Relaxed structures: P4/nmm BaHCl(001) on Fm-3m KCl(100)

1 cell of BaHCl(001) on 1 of KCl(100), with [010] along [011]; the film is strained by +1.0% and +1.0% in the plane and −1.2% along its normal. The learned potential PET-MAD placed the film on the substrate, for up to three pairs of terminations. DFT then relaxed up to 6 Å on each side of the interface, with the rest of the substrate held and the rest of the film rigid, and the same atoms of each slab alone.

The interface (6 Ba, 12 Cl, 6 H and 6 K atoms), relaxed in r2SCAN+rVV10:
30
Lattice="4.4126 0 0 0 4.4126 0 0 0 50.4" pbc="T T F"
Cl 4.41 0.002 6.514
K 2.205 2.208 6.54
K 0.007 0.005 9.632
Cl 2.209 2.209 9.632
Cl 0 0 12.756
K 2.206 2.206 12.756
K 0 0 15.876
Cl 2.206 2.206 15.876
K 2.201 2.19 19.02
Cl 4.408 4.397 18.964
K 4.403 4.379 22.012
Cl 2.196 2.171 22.239
Cl 4.393 4.361 24.953
Ba 2.186 2.154 25.778
H 4.392 2.153 27.259
H 2.186 4.359 27.259
Ba 4.392 4.359 28.711
Cl 2.185 2.152 29.701
Cl 4.391 4.358 31.907
Ba 2.184 2.151 32.88
H 4.392 2.151 34.354
H 2.184 4.358 34.352
Ba 4.391 4.358 35.826
Cl 2.185 2.152 36.799
Cl 4.391 4.358 39.005
Ba 2.178 2.153 39.975
H 4.386 2.149 41.434
H 2.178 4.357 41.433
Ba 4.387 4.36 42.905
Cl 2.18 2.155 43.914

The strained slab of P4/nmm BaHCl(001) alone (6 Ba, 6 Cl and 6 H atoms), relaxed in r2SCAN+rVV10:
18
Lattice="4.4126 0 0 0 4.4126 0 0 0 33.6" pbc="T T F"
Cl 4.384 4.35 7.242
Ba 2.182 2.146 8.248
H 4.381 2.14 9.717
H 2.178 4.345 9.717
Ba 4.384 4.35 11.174
Cl 2.179 2.142 12.145
Cl 4.385 4.348 14.351
Ba 2.178 2.141 15.323
H 4.386 2.141 16.798
H 2.178 4.348 16.796
Ba 4.385 4.348 18.27
Cl 2.179 2.142 19.243
Cl 4.385 4.348 21.448
Ba 2.172 2.143 22.419
H 4.38 2.139 23.878
H 2.172 4.347 23.877
Ba 4.381 4.35 25.349
Cl 2.174 2.146 26.358
